Relaxed point defects in YScO3 (Ibca)

Each is one defect in a periodic cell, named by the atoms that it adds and removes. Nearby atoms may have rearranged, and its site needn't be the most stable one. Unless it was free, the lattice is the bulk crystal's, which may come from another functional.

One O vacancy (O47Sc16Y16, charge +2), loosely relaxed in r2SCAN:
79
Lattice="-10.1873 0 0 0 -10.2126 0 0 0 10.2933" pbc="T T T"
Y -2.534 -0.33 0
Y -0.034 -7.574 0.255
Y -5.101 -2.559 0.362
O -1.351 -9.033 1.212
O -8.58 -6.456 1.209
O -3.518 -3.876 1.215
O -6.716 -1.247 1.192
O -6.392 -8.669 1.269
O -3.98 -6.684 1.295
O -9.085 -3.612 1.293
O -1.174 -1.621 1.311
O -1.2 -6.215 1.636
O -6.296 -4.011 1.666
O -3.927 -1.092 1.659
Sc -7.636 -2.571 2.546
Sc -5.504 -10.207 2.569
Sc -2.525 -7.657 2.577
Sc -9.841 -5.104 2.579
Sc -4.685 -5.088 2.567
Sc -2.599 -2.599 2.57
Sc -7.462 -7.447 2.656
Sc -0.584 -0.163 2.676
O -9.045 -0.977 3.381
O -3.907 -9.1 3.467
O -6.239 -6.148 3.532
O -1.197 -4.017 3.493
O -6.245 -1.51 3.842
O -6.7 -8.902 3.935
O -1.118 -8.706 3.866
O -9.029 -6.648 3.853
O -3.454 -6.367 3.914
O -8.589 -3.826 3.937
O -3.996 -3.579 3.855
O -1.668 -1.28 3.962
Y -5.05 -7.649 4.811
Y -0.002 -2.559 4.778
Y -2.566 -9.863 5.18
Y -7.658 -5.391 5.189
Y -2.558 -4.78 5.16
Y -7.648 -0.289 5.152
Y -0.001 -7.665 5.52
Y -5.104 -2.537 5.509
O -8.595 -8.958 6.403
O -6.222 -6.634 6.436
O -1.602 -6.352 6.358
O -6.691 -3.845 6.367
O -1.113 -3.556 6.422
O -9.079 -1.523 6.402
O -3.496 -1.239 6.365
O -3.967 -8.662 6.452
O -1.192 -9.102 6.826
O -9 -6.21 6.813
O -3.912 -3.988 6.809
O -6.29 -1.091 6.809
Sc -2.558 -7.656 7.711
Sc -7.626 -7.616 7.692
Sc -5.465 -5.09 7.726
Sc -0.389 -5.081 7.701
Sc -7.652 -2.57 7.704
Sc -2.557 -2.555 7.721
Sc -9.832 -0.022 7.719
Sc -4.683 -0.02 7.706
O -6.227 -9.094 8.568
O -3.917 -6.212 8.639
O -9.009 -4.018 8.628
O -1.193 -1.116 8.645
O -1.124 -6.625 8.988
O -6.231 -3.568 9.007
O -3.977 -1.531 9.011
O -3.465 -8.945 9.117
O -9.035 -8.738 9.106
O -6.7 -6.355 9.077
O -1.618 -3.866 9.065
O -8.606 -1.285 9.054
Y -5.1 -7.647 9.925
Y -0.016 -2.584 9.927
Y -7.477 -9.965 10.07
Y -2.572 -5.421 10.282
Y -7.65 -4.794 10.284

One O vacancy (O47Sc16Y16, charge +1, atomic moments summing to 0.5 μB), loosely relaxed in r2SCAN:
79
Lattice="-10.1873 0 0 0 -10.2126 0 0 0 10.2933" pbc="T T T"
Y -0.018 -7.648 0.328
Y -5.104 -2.556 0.365
O -1.52 -9.001 1.218
O -8.58 -6.418 1.204
O -3.507 -3.872 1.214
O -6.709 -1.243 1.2
O -6.289 -8.662 1.284
O -3.978 -6.666 1.29
O -9.082 -3.594 1.289
O -1.162 -1.592 1.297
O -1.191 -6.221 1.651
O -6.294 -4.009 1.66
O -3.922 -1.101 1.66
Sc -5.49 -10.21 2.572
Sc -2.541 -7.663 2.575
Sc -7.523 -7.527 2.623
Sc -9.829 -5.106 2.574
Sc -4.697 -5.093 2.566
Sc -7.644 -2.56 2.555
Sc -2.578 -2.578 2.567
Sc -0.486 -0.095 2.612
O -9.029 -1.053 3.441
O -3.908 -9.106 3.482
O -6.264 -6.183 3.501
O -1.195 -4.013 3.491
O -6.231 -1.525 3.846
O -6.693 -8.929 3.937
O -1.113 -8.696 3.855
O -9.045 -6.637 3.854
O -3.474 -6.358 3.924
O -8.587 -3.839 3.934
O -3.988 -3.573 3.854
O -1.629 -1.254 3.929
Y -5.066 -7.652 4.801
Y -0.002 -2.555 4.776
Y -7.651 -0.306 5.14
Y -2.552 -9.874 5.163
Y -7.648 -5.405 5.173
Y -2.556 -4.78 5.158
Y -0.001 -7.661 5.51
Y -5.099 -2.542 5.512
O -8.588 -8.957 6.369
O -3.97 -8.668 6.445
O -6.216 -6.636 6.435
O -1.603 -6.353 6.364
O -6.694 -3.845 6.365
O -1.114 -3.564 6.431
O -9.075 -1.53 6.417
O -3.492 -1.24 6.361
O -1.189 -9.102 6.813
O -8.999 -6.208 6.806
O -3.91 -3.992 6.808
O -6.288 -1.092 6.799
Sc -2.548 -7.661 7.719
Sc -7.637 -7.639 7.706
Sc -5.467 -5.097 7.723
Sc -0.382 -5.096 7.716
Sc -7.646 -2.553 7.711
Sc -2.551 -2.555 7.72
Sc -9.819 -0.005 7.713
Sc -4.708 -0.01 7.714
O -6.269 -9.11 8.615
O -3.905 -6.209 8.636
O -9.005 -4.005 8.626
O -1.19 -1.108 8.636
O -9.057 -8.686 9.026
O -1.11 -6.65 9.01
O -6.223 -3.567 9.005
O -3.984 -1.539 9.003
O -3.483 -8.958 9.095
O -6.697 -6.353 9.076
O -1.609 -3.864 9.074
O -8.591 -1.255 9.061
Y -5.096 -7.652 9.916
Y -0.004 -2.561 9.921
Y -7.586 -9.91 10.203
Y -2.552 -5.431 10.289
Y -7.651 -4.788 10.281
Y -2.552 -0.336 10.287

One Y vacancy (O48Sc16Y15, charge -3), loosely relaxed in r2SCAN:
79
Lattice="-10.1873 0 0 0 -10.2126 0 0 0 10.2933" pbc="T T T"
Y -10.079 -7.746 0.374
Y -5.143 -2.507 0.368
O -1.6 -8.986 1.193
O -8.559 -6.342 1.209
O -3.49 -3.853 1.197
O -3.972 -6.651 1.271
O -9.072 -3.572 1.285
O -1.12 -1.555 1.292
O -6.658 -1.273 1.282
O -6.138 -8.582 1.39
O -1.166 -6.239 1.644
O -6.271 -4.026 1.645
O -3.89 -1.1 1.656
O -9.107 -8.971 1.942
Sc -5.555 -10.201 2.489
Sc -7.629 -7.727 2.526
Sc -2.551 -7.681 2.55
Sc -7.63 -2.496 2.533
Sc -0.363 -10.188 2.581
Sc -9.795 -5.129 2.567
Sc -4.715 -5.12 2.553
Sc -2.551 -2.548 2.553
O -3.897 -9.112 3.479
O -6.253 -6.184 3.509
O -1.195 -4.019 3.478
O -9.007 -1.12 3.493
O -1.151 -8.663 3.872
O -9.096 -6.607 3.877
O -3.468 -6.356 3.917
O -8.583 -3.862 3.925
O -3.976 -3.574 3.853
O -6.226 -1.566 3.892
O -1.613 -1.266 3.943
O -6.689 -8.972 3.964
Y -5.089 -7.662 4.765
Y -10.176 -2.568 4.762
Y -2.547 -9.883 5.144
Y -7.637 -5.434 5.143
Y -2.547 -4.78 5.144
Y -7.638 -0.341 5.142
Y -0.001 -7.664 5.523
Y -5.101 -2.567 5.524
O -8.587 -8.973 6.322
O -3.478 -1.266 6.345
O -3.942 -8.662 6.416
O -6.184 -6.609 6.411
O -1.621 -6.355 6.368
O -6.694 -3.862 6.363
O -1.114 -3.574 6.433
O -9.05 -1.565 6.394
O -1.193 -9.113 6.808
O -9.023 -6.184 6.778
O -3.897 -4.018 6.81
O -6.271 -1.121 6.794
Sc -4.728 -10.189 7.704
Sc -2.539 -7.681 7.735
Sc -5.484 -5.131 7.719
Sc -0.375 -5.119 7.734
Sc -2.54 -2.548 7.734
Sc -9.722 -10.202 7.799
Sc -7.648 -7.727 7.76
Sc -7.647 -2.496 7.755
O -6.171 -8.972 8.343
O -3.924 -6.241 8.644
O -9.006 -4.027 8.642
O -1.2 -1.1 8.631
O -9.141 -8.583 8.897
O -1.12 -6.65 9.014
O -6.206 -3.572 9.002
O -3.97 -1.556 8.995
O -8.62 -1.273 9.006
O -3.491 -8.985 9.093
O -6.719 -6.341 9.078
O -1.6 -3.854 9.089
Y -5.203 -7.747 9.911
Y -10.134 -2.509 9.918
Y -2.545 -5.465 10.29
Y -7.638 -4.769 10.291
Y -2.546 -0.348 10.29

One Y vacancy (O48Sc16Y15, charge -2, atomic moments summing to 0.8 μB), loosely relaxed in r2SCAN:
79
Lattice="-10.1873 0 0 0 -10.2126 0 0 0 10.2933" pbc="T T T"
Y -10.086 -7.738 0.384
Y -5.126 -2.513 0.358
O -1.594 -8.987 1.197
O -8.56 -6.342 1.214
O -3.497 -3.86 1.193
O -3.993 -6.666 1.266
O -9.072 -3.569 1.286
O -1.124 -1.557 1.293
O -6.659 -1.252 1.289
O -6.145 -8.604 1.377
O -1.172 -6.241 1.644
O -6.278 -4.002 1.648
O -3.894 -1.105 1.657
O -9.097 -8.969 1.95
Sc -7.655 -2.514 2.549
Sc -5.528 -0.002 2.524
Sc -0.376 -10.2 2.586
Sc -7.651 -7.704 2.558
Sc -2.551 -7.679 2.551
Sc -9.804 -5.125 2.565
Sc -4.72 -5.117 2.554
Sc -2.55 -2.556 2.556
O -3.899 -9.113 3.475
O -6.261 -6.187 3.501
O -1.195 -4.017 3.48
O -9.008 -1.122 3.494
O -3.979 -3.578 3.849
O -1.151 -8.664 3.868
O -9.092 -6.605 3.874
O -3.474 -6.355 3.912
O -8.585 -3.857 3.924
O -6.225 -1.566 3.878
O -1.612 -1.266 3.94
O -6.681 -8.972 3.959
Y -5.087 -7.659 4.77
Y -10.183 -2.568 4.772
Y -2.546 -9.886 5.145
Y -7.638 -5.426 5.145
Y -2.547 -4.786 5.145
Y -7.639 -0.335 5.145
Y -0.002 -7.66 5.519
Y -5.096 -2.568 5.519
O -8.594 -8.971 6.321
O -3.476 -1.267 6.346
O -3.94 -8.665 6.418
O -6.187 -6.607 6.411
O -1.619 -6.356 6.371
O -6.693 -3.857 6.365
O -1.112 -3.579 6.437
O -9.053 -1.561 6.409
O -1.19 -9.114 6.81
O -9.019 -6.184 6.781
O -3.896 -4.016 6.809
O -6.269 -1.12 6.793
Sc -4.713 -10.203 7.694
Sc -7.647 -7.704 7.738
Sc -2.534 -7.68 7.733
Sc -5.478 -5.125 7.718
Sc -0.371 -5.119 7.737
Sc -2.536 -2.555 7.731
Sc -7.632 -2.507 7.746
Sc -9.738 -10.204 7.779
O -6.181 -8.969 8.333
O -3.921 -6.241 8.642
O -9.001 -4.012 8.642
O -1.193 -1.104 8.629
O -9.129 -8.592 8.906
O -1.109 -6.66 9.017
O -6.205 -3.57 9.004
O -3.965 -1.556 8.993
O -8.609 -1.258 9.011
O -3.496 -8.987 9.087
O -6.72 -6.34 9.073
O -1.595 -3.859 9.093
Y -5.192 -7.737 9.884
Y -10.145 -2.511 9.923
Y -2.546 -5.465 10.289
Y -7.639 -4.771 10.29
Y -2.543 -0.345 10.287

One Sc vacancy (O48Sc15Y16, charge -3), loosely relaxed in r2SCAN:
79
Lattice="-10.1873 0 0 0 -10.2126 0 0 0 10.2933" pbc="T T T"
Y -7.583 -9.887 0.029
Y -2.553 -5.449 0.015
Y -7.663 -4.795 0.038
Y -2.597 -0.329 0.017
Y -10.157 -7.697 0.406
Y -5.108 -2.568 0.377
O -5.888 -8.976 1.116
O -8.796 -6.227 1.108
O -1.697 -8.963 1.208
O -3.471 -3.847 1.197
O -6.719 -1.319 1.201
O -4.016 -6.626 1.294
O -9.048 -3.47 1.278
O -1.168 -1.567 1.272
O -9.197 -9.438 1.366
O -6.268 -4.03 1.641
O -1.26 -6.226 1.665
O -3.898 -1.153 1.681
Sc -9.839 -5.126 2.537
Sc -0.391 -0.024 2.533
Sc -5.44 -10.193 2.609
Sc -2.548 -7.66 2.572
Sc -4.702 -5.084 2.612
Sc -7.64 -2.555 2.574
Sc -2.546 -2.554 2.573
O -3.833 -9.094 3.482
O -1.195 -3.956 3.466
O -9.011 -1.077 3.503
O -1.078 -8.694 3.849
O -6.083 -5.882 3.776
O -3.395 -6.357 3.936
O -8.563 -3.79 3.946
O -3.924 -3.54 3.872
O -6.231 -1.637 3.868
O -1.622 -1.259 3.949
O -6.483 -9.093 4.039
O -9.393 -6.343 4.033
Y -5.123 -7.618 4.739
Y -10.173 -2.537 4.766
Y -2.54 -9.868 5.131
Y -7.688 -5.431 5.114
Y -2.501 -4.779 5.129
Y -7.618 -0.313 5.106
Y -0.007 -7.651 5.517
Y -5.115 -2.601 5.513
O -8.589 -8.968 6.337
O -3.491 -1.256 6.341
O -3.968 -8.648 6.417
O -1.606 -6.343 6.396
O -6.726 -3.88 6.386
O -1.1 -3.562 6.449
O -9.073 -1.538 6.444
O -6.237 -6.665 6.471
O -1.198 -9.113 6.821
O -3.896 -4.017 6.805
O -6.277 -1.13 6.801
O -9.013 -6.232 6.892
Sc -9.786 -10.191 7.717
Sc -4.72 -10.197 7.681
Sc -7.641 -7.66 7.72
Sc -2.547 -7.66 7.717
Sc -5.495 -5.13 7.721
Sc -7.64 -2.552 7.721
Sc -2.547 -2.553 7.719
Sc -0.373 -5.124 7.758
O -6.267 -9.088 8.542
O -3.895 -6.209 8.62
O -9.004 -3.977 8.636
O -1.197 -1.091 8.634
O -3.487 -8.976 9.041
O -9.045 -8.658 8.969
O -1.128 -6.672 9.021
O -6.208 -3.57 8.994
O -3.993 -1.546 8.989
O -6.692 -6.352 9.102
O -1.602 -3.852 9.096
O -8.556 -1.225 9.055
Y -5.091 -7.674 9.923
Y -10.165 -2.509 9.926

One Sc vacancy (O48Sc15Y16, charge -2, atomic moments summing to 0.9 μB), loosely relaxed in r2SCAN:
79
Lattice="-10.1873 0 0 0 -10.2126 0 0 0 10.2933" pbc="T T T"
Y -7.594 -9.9 0.011
Y -2.552 -5.447 0.002
Y -7.665 -4.786 0.027
Y -2.592 -0.331 0.011
Y -10.175 -7.706 0.394
Y -5.093 -2.57 0.369
O -5.88 -8.997 1.117
O -8.813 -6.223 1.114
O -1.693 -8.966 1.212
O -3.474 -3.855 1.198
O -6.709 -1.316 1.202
O -4.018 -6.636 1.295
O -9.05 -3.475 1.281
O -1.166 -1.568 1.272
O -9.196 -9.439 1.369
O -6.274 -4.028 1.65
O -1.261 -6.225 1.66
O -3.893 -1.157 1.678
Sc -9.861 -5.1 2.534
Sc -0.406 -0.031 2.534
Sc -2.546 -7.66 2.574
Sc -4.685 -5.076 2.611
Sc -7.641 -2.553 2.573
Sc -2.546 -2.554 2.574
Sc -5.418 -0.008 2.614
O -3.834 -9.094 3.485
O -1.201 -3.953 3.468
O -9.007 -1.078 3.5
O -6.085 -5.881 3.775
O -1.076 -8.686 3.851
O -3.401 -6.354 3.935
O -8.569 -3.792 3.944
O -3.927 -3.539 3.875
O -6.23 -1.632 3.865
O -1.619 -1.251 3.95
O -6.469 -9.094 4.028
O -9.399 -6.323 4.029
Y -5.107 -7.615 4.753
Y 0 -2.541 4.774
Y -2.545 -9.872 5.142
Y -7.688 -5.422 5.134
Y -2.5 -4.779 5.135
Y -7.613 -0.319 5.118
Y -0.008 -7.644 5.53
Y -5.109 -2.59 5.515
O -8.585 -8.966 6.334
O -3.49 -1.253 6.347
O -3.968 -8.649 6.42
O -1.608 -6.344 6.396
O -6.721 -3.876 6.383
O -1.102 -3.561 6.45
O -9.076 -1.535 6.441
O -6.234 -6.662 6.466
O -1.195 -9.113 6.815
O -3.898 -4.015 6.806
O -6.277 -1.127 6.805
O -9.009 -6.23 6.887
Sc -9.789 -10.197 7.719
Sc -4.719 -10.2 7.685
Sc -7.64 -7.661 7.718
Sc -2.547 -7.661 7.718
Sc -5.49 -5.122 7.719
Sc -7.64 -2.553 7.719
Sc -2.548 -2.554 7.72
Sc -0.375 -5.121 7.752
O -6.272 -9.091 8.552
O -3.897 -6.207 8.621
O -9.004 -3.979 8.633
O -1.194 -1.094 8.631
O -3.485 -8.978 9.042
O -9.047 -8.657 8.971
O -1.127 -6.671 9.018
O -6.204 -3.572 8.996
O -3.992 -1.546 8.989
O -6.696 -6.354 9.102
O -1.601 -3.854 9.092
O -8.56 -1.232 9.054
Y -5.084 -7.674 9.905
Y -10.172 -2.515 9.926

One interstitial O atom (O49Sc16Y16, charge -2), loosely relaxed in r2SCAN:
81
Lattice="-10.1873 0 0 0 -10.2126 0 0 0 10.2933" pbc="T T T"
Y -7.595 -9.887 0.038
Y -2.55 -5.39 0.018
Y -5.103 -2.559 0.341
Y -10.175 -7.646 0.366
O -1.585 -8.928 1.18
O -8.571 -6.364 1.224
O -6.25 -8.582 1.259
O -3.965 -6.611 1.261
O -3.516 -3.811 1.257
O -9.111 -3.609 1.278
O -1.114 -1.48 1.29
O -6.674 -1.261 1.252
O -3.918 -1.044 1.461
O -1.173 -6.172 1.627
O -6.301 -4.032 1.623
O -8.984 -9.106 1.656
Sc -7.601 -7.696 2.555
Sc -2.539 -7.625 2.554
Sc -9.836 -5.109 2.598
Sc -4.725 -5.112 2.559
Sc -7.679 -2.564 2.569
Sc -0.359 -0.007 2.564
Sc -2.794 -2.338 2.76
Sc -5.313 -0.176 2.752
O -3.907 -8.914 3.334
O -6.292 -6.226 3.488
O -9.004 -1.108 3.457
O -1.194 -4.033 3.56
O -1.136 -8.668 3.848
O -9.08 -6.664 3.871
O -3.458 -6.354 3.934
O -8.604 -3.897 3.918
O -4.045 -3.734 3.889
O -6.45 -1.725 3.912
O -1.43 -1.223 3.947
O -6.646 -9.024 3.951
O -4.005 -1.148 3.98
Y -5.075 -7.644 4.745
Y -10.171 -2.587 4.778
Y -2.657 -9.954 5.018
Y -7.637 -5.432 5.14
Y -7.662 -0.354 5.135
Y -2.546 -4.794 5.155
Y -0.024 -7.684 5.515
Y -5.014 -2.458 5.463
O -8.587 -8.969 6.359
O -3.978 -8.67 6.404
O -6.205 -6.645 6.426
O -1.598 -6.362 6.366
O -6.702 -3.857 6.356
O -1.101 -3.58 6.461
O -9.066 -1.548 6.451
O -3.395 -1.2 6.521
O -1.183 -9.105 6.842
O -8.998 -6.22 6.808
O -3.898 -3.967 6.818
O -6.26 -1.08 6.805
Sc -9.805 -10.208 7.725
Sc -7.629 -7.669 7.718
Sc -2.532 -7.68 7.695
Sc -5.471 -5.08 7.691
Sc -0.368 -5.105 7.729
Sc -7.621 -2.553 7.703
Sc -2.536 -2.552 7.743
Sc -4.68 -0.003 7.723
O -6.274 -9.1 8.632
O -3.904 -6.179 8.627
O -8.996 -3.997 8.629
O -1.15 -1.109 8.639
O -9.048 -8.674 9.013
O -1.116 -6.634 9.007
O -6.219 -3.57 8.988
O -3.968 -1.555 9.012
O -3.488 -8.951 9.058
O -6.703 -6.349 9.063
O -1.574 -3.853 9.107
O -8.553 -1.252 9.1
Y -5.087 -7.647 9.92
Y -10.184 -2.539 9.954
Y -7.651 -4.793 10.292
Y -2.511 -0.305 10.259

One interstitial O atom (O49Sc16Y16, charge -1, atomic moments summing to 0.9 μB), loosely relaxed in r2SCAN:
81
Lattice="-10.1873 0 0 0 -10.2126 0 0 0 10.2933" pbc="T T T"
Y -7.606 -9.886 0.022
Y -2.542 -5.396 0.021
Y -5.105 -2.553 0.326
Y -10.176 -7.644 0.365
O -1.581 -8.939 1.196
O -8.569 -6.366 1.224
O -3.516 -3.812 1.248
O -6.688 -1.26 1.24
O -6.225 -8.628 1.285
O -3.966 -6.617 1.273
O -9.092 -3.595 1.289
O -1.126 -1.495 1.299
O -3.925 -1.036 1.449
O -1.173 -6.182 1.643
O -6.298 -4.022 1.631
O -8.986 -9.108 1.655
Sc -7.615 -7.686 2.565
Sc -2.52 -7.626 2.559
Sc -9.832 -5.106 2.598
Sc -4.724 -5.108 2.567
Sc -7.672 -2.587 2.554
Sc -5.392 -0.085 2.641
Sc -0.364 0 2.566
Sc -2.766 -2.378 2.689
O -3.871 -8.968 3.378
O -6.29 -6.227 3.484
O -1.2 -4.017 3.537
O -8.995 -1.114 3.473
O -6.65 -9.015 3.944
O -1.124 -8.669 3.857
O -9.078 -6.655 3.87
O -3.471 -6.352 3.931
O -8.6 -3.883 3.928
O -4.037 -3.683 3.892
O -6.36 -1.695 3.887
O -1.514 -1.216 3.94
O -4.116 -1.118 3.918
Y -5.079 -7.646 4.756
Y -10.186 -2.57 4.767
Y -2.605 -9.908 5.103
Y -7.634 -5.431 5.141
Y -7.653 -0.347 5.146
Y -2.541 -4.794 5.151
Y -0.011 -7.679 5.521
Y -5.025 -2.505 5.546
O -8.577 -8.972 6.358
O -3.984 -8.67 6.416
O -6.204 -6.647 6.428
O -1.595 -6.359 6.365
O -6.691 -3.855 6.356
O -9.063 -1.55 6.444
O -1.097 -3.58 6.452
O -3.404 -1.217 6.489
O -1.19 -9.113 6.824
O -8.991 -6.218 6.812
O -3.886 -3.987 6.829
O -6.263 -1.085 6.805
Sc -7.627 -7.667 7.72
Sc -2.539 -7.66 7.706
Sc -5.465 -5.1 7.705
Sc -0.368 -5.107 7.728
Sc -7.635 -2.56 7.714
Sc -2.522 -2.554 7.742
Sc -9.801 -0.003 7.721
Sc -4.688 0 7.731
O -6.273 -9.105 8.637
O -3.901 -6.19 8.639
O -8.995 -3.997 8.631
O -1.147 -1.114 8.635
O -9.055 -8.677 9.008
O -1.12 -6.639 9.007
O -6.218 -3.579 8.985
O -3.963 -1.553 8.997
O -3.486 -8.95 9.06
O -6.696 -6.356 9.073
O -1.574 -3.854 9.105
O -8.561 -1.252 9.095
Y -5.087 -7.657 9.93
Y -10.183 -2.547 9.958
Y -7.652 -4.793 10.289
Y -2.51 -0.304 10.253

One interstitial Y atom (O48Sc16Y17, charge +3), loosely relaxed in r2SCAN:
81
Lattice="-10.1873 0 0 0 -10.2126 0 0 0 10.2933" pbc="T T T"
Y -7.639 -4.77 0.008
Y -5.095 -2.529 0.347
Y -0.021 -7.646 0.357
O -1.612 -8.971 1.236
O -6.317 -8.541 1.234
O -8.619 -6.327 1.21
O -3.459 -3.869 1.198
O -1.045 -1.537 1.235
O -6.714 -1.185 1.233
O -3.982 -6.66 1.307
O -9.09 -3.541 1.306
O -3.907 -1.073 1.606
O -9.017 -9.089 1.659
O -1.209 -6.199 1.682
O -6.269 -3.959 1.67
Sc -2.103 -2.886 2.305
Sc -5.755 -9.979 2.446
Sc -7.676 -2.565 2.55
Sc -0.35 -10.171 2.569
Sc -7.708 -7.591 2.57
Sc -2.508 -7.618 2.566
Sc -9.75 -5.142 2.572
Sc -4.736 -5.136 2.574
O -6.275 -6.205 3.492
O -1.101 -4.088 3.522
O -8.987 -1.1 3.509
O -3.983 -9.263 3.562
Y -3.854 -1.286 3.727
O -6.767 -8.932 3.89
O -1.108 -8.68 3.897
O -9.073 -6.634 3.86
O -3.501 -6.366 3.942
O -8.53 -3.846 3.947
O -3.938 -3.497 3.864
O -6.082 -1.486 3.917
O -1.653 -1.301 3.876
Y -5.09 -7.673 4.795
Y -10.141 -2.567 4.813
Y -7.639 -5.463 5.159
Y -2.562 -4.789 5.18
Y -7.636 -0.32 5.176
Y -2.346 -9.745 5.398
Y -10.144 -7.609 5.543
Y -5.272 -2.728 5.747
O -3.547 -1.256 6.145
O -8.562 -8.959 6.363
O -6.202 -6.68 6.444
O -1.598 -6.339 6.369
O -1.132 -3.558 6.432
O -9.075 -1.526 6.442
O -3.914 -8.651 6.452
O -6.815 -3.952 6.482
O -8.992 -6.202 6.824
O -3.929 -4.043 6.841
O -1.109 -9.012 6.939
O -6.313 -1.154 6.86
Sc -9.769 -10.195 7.737
Sc -4.747 -10.192 7.721
Sc -7.643 -7.649 7.724
Sc -0.375 -5.102 7.722
Sc -2.539 -2.569 7.71
Sc -2.543 -7.593 7.767
Sc -5.51 -5.168 7.78
Sc -7.688 -2.566 7.781
O -6.278 -9.111 8.62
O -3.914 -6.215 8.645
O -9.005 -4.009 8.65
O -1.197 -1.111 8.563
O -3.975 -1.523 8.936
O -9.072 -8.65 9.005
O -1.12 -6.617 9.009
O -6.216 -3.557 9.03
O -3.494 -8.959 9.075
O -6.701 -6.351 9.094
O -1.634 -3.839 9.076
O -8.598 -1.229 9.08
Y -5.09 -7.658 9.908
Y -10.172 -2.551 9.858
Y -7.679 -9.859 10.248
Y -2.528 -0.309 10.236
Y -2.563 -5.455 10.263

One interstitial Y atom (O48Sc16Y17, charge +2, atomic moments summing to 0.8 μB), loosely relaxed in r2SCAN:
81
Lattice="-10.1873 0 0 0 -10.2126 0 0 0 10.2933" pbc="T T T"
Y -7.644 -4.759 0.016
Y -5.115 -2.498 0.324
Y -0.023 -7.633 0.364
O -1.617 -8.944 1.23
O -6.323 -8.546 1.246
O -8.62 -6.317 1.217
O -3.479 -3.786 1.231
O -1.021 -1.433 1.199
O -6.768 -1.199 1.222
O -3.982 -6.637 1.31
O -9.068 -3.515 1.322
O -4.09 -0.844 1.476
O -9.017 -9.069 1.663
O -1.217 -6.2 1.694
O -6.263 -3.959 1.659
Sc -1.835 -3.047 2.142
Sc -5.721 -10.015 2.459
Sc -0.341 -10.16 2.58
Sc -7.699 -7.601 2.579
Sc -2.494 -7.605 2.57
Sc -9.741 -5.137 2.592
Sc -4.765 -5.131 2.601
Sc -7.659 -2.554 2.563
O -6.28 -6.22 3.494
Y -3.717 -1.514 3.496
O -8.96 -1.101 3.512
O -3.965 -9.374 3.622
O -1.081 -4.163 3.643
O -6.771 -8.93 3.906
O -1.109 -8.652 3.886
O -9.061 -6.641 3.873
O -6.024 -1.489 3.882
O -1.56 -1.258 3.906
O -3.494 -6.415 3.965
O -8.518 -3.85 3.954
O -4.128 -3.656 3.991
Y -5.09 -7.71 4.789
Y -10.142 -2.569 4.831
Y -7.628 -5.461 5.166
Y -2.591 -4.808 5.206
Y -7.62 -0.325 5.164
Y -2.398 -9.777 5.333
Y -10.161 -7.611 5.545
Y -5.252 -2.693 5.744
O -3.508 -1.309 6.102
O -8.563 -8.96 6.356
O -6.195 -6.684 6.447
O -1.604 -6.34 6.393
O -1.137 -3.563 6.448
O -9.065 -1.528 6.447
O -3.935 -8.66 6.467
O -6.811 -3.939 6.485
O -8.996 -6.2 6.831
O -1.132 -9.021 6.912
O -3.937 -4.032 6.891
O -6.318 -1.122 6.865
Sc -9.783 -10.188 7.725
Sc -4.756 -10.175 7.719
Sc -7.648 -7.645 7.725
Sc -0.388 -5.095 7.731
Sc -2.548 -2.554 7.694
Sc -2.549 -7.604 7.768
Sc -5.51 -5.159 7.784
Sc -7.694 -2.556 7.775
O -6.282 -9.103 8.629
O -1.195 -1.104 8.555
O -3.92 -6.209 8.66
O -9.009 -4.004 8.655
O -3.981 -1.51 8.916
O -9.087 -8.638 9.001
O -1.139 -6.603 9.031
O -6.228 -3.545 9.031
O -3.502 -8.941 9.076
O -6.711 -6.345 9.102
O -1.642 -3.829 9.07
O -8.601 -1.219 9.074
Y -5.095 -7.65 9.929
Y -10.176 -2.542 9.857
Y -2.535 -0.281 10.227
Y -7.695 -9.849 10.259
Y -2.578 -5.42 10.279

O in place of one Y atom (O49Sc16Y15, charge +1, atomic moments summing to 1.7 μB), loosely relaxed in r2SCAN:
80
Lattice="-10.1873 0 0 0 -10.2126 0 0 0 10.2933" pbc="T T T"
O -7.67 -0.418 0.031
Y -5.032 -2.582 0.311
Y -10.07 -7.728 0.356
O -6.938 -1.213 0.928
O -1.554 -8.987 1.2
O -8.555 -6.333 1.21
O -3.479 -3.864 1.188
O -3.996 -6.666 1.267
O -9.094 -3.572 1.306
O -1.165 -1.563 1.314
O -6.195 -8.635 1.369
O -1.166 -6.246 1.641
O -6.288 -3.905 1.65
O -3.997 -1.086 1.61
O -9.053 -8.995 1.953
Sc -2.529 -7.654 2.538
Sc -5.45 -10.098 2.586
Sc -7.59 -7.641 2.567
Sc -9.832 -5.138 2.565
Sc -4.715 -5.11 2.556
Sc -7.73 -2.596 2.62
Sc -2.546 -2.574 2.585
Sc -0.416 -0.024 2.609
O -3.901 -9.098 3.481
O -6.256 -6.163 3.496
O -1.183 -3.987 3.494
O -9.02 -1.127 3.515
O -6.238 -1.516 3.741
O -3.973 -3.576 3.834
O -1.14 -8.672 3.852
O -9.075 -6.602 3.855
O -3.467 -6.347 3.903
O -6.657 -8.933 3.989
O -8.588 -3.834 3.954
O -1.615 -1.259 3.954
Y -5.075 -7.624 4.802
Y -0.012 -2.549 4.834
Y -2.544 -9.873 5.14
Y -7.641 -5.433 5.142
Y -2.539 -4.781 5.142
Y -7.638 -0.294 5.145
Y -0.018 -7.617 5.479
Y -5.077 -2.547 5.451
O -8.624 -8.929 6.294
O -6.685 -3.836 6.331
O -3.47 -1.261 6.332
O -3.951 -8.674 6.434
O -6.202 -6.602 6.429
O -1.627 -6.349 6.387
O -1.114 -3.574 6.453
O -9.035 -1.516 6.55
O -1.19 -9.097 6.802
O -9.022 -6.161 6.79
O -3.904 -3.989 6.788
O -6.254 -1.127 6.78
Sc -9.831 -10.098 7.696
Sc -2.561 -7.656 7.75
Sc -7.695 -7.63 7.713
Sc -5.442 -5.137 7.722
Sc -0.375 -5.109 7.729
Sc -7.544 -2.601 7.668
Sc -2.54 -2.577 7.703
Sc -4.664 -0.032 7.673
O -6.224 -8.991 8.323
O -3.923 -6.248 8.644
O -8.987 -3.905 8.639
O -1.093 -1.086 8.674
O -9.077 -8.638 8.914
O -1.092 -6.667 9.019
O -6.179 -3.577 8.98
O -3.922 -1.565 8.972
O -3.542 -8.991 9.085
O -6.723 -6.337 9.074
O -1.607 -3.867 9.099
O -8.32 -1.22 9.375
Y -5.206 -7.724 9.935
Y -0.056 -2.578 9.974
Y -2.545 -5.484 10.29
Y -7.636 -4.748 10.291
Y -2.543 -0.317 10.29
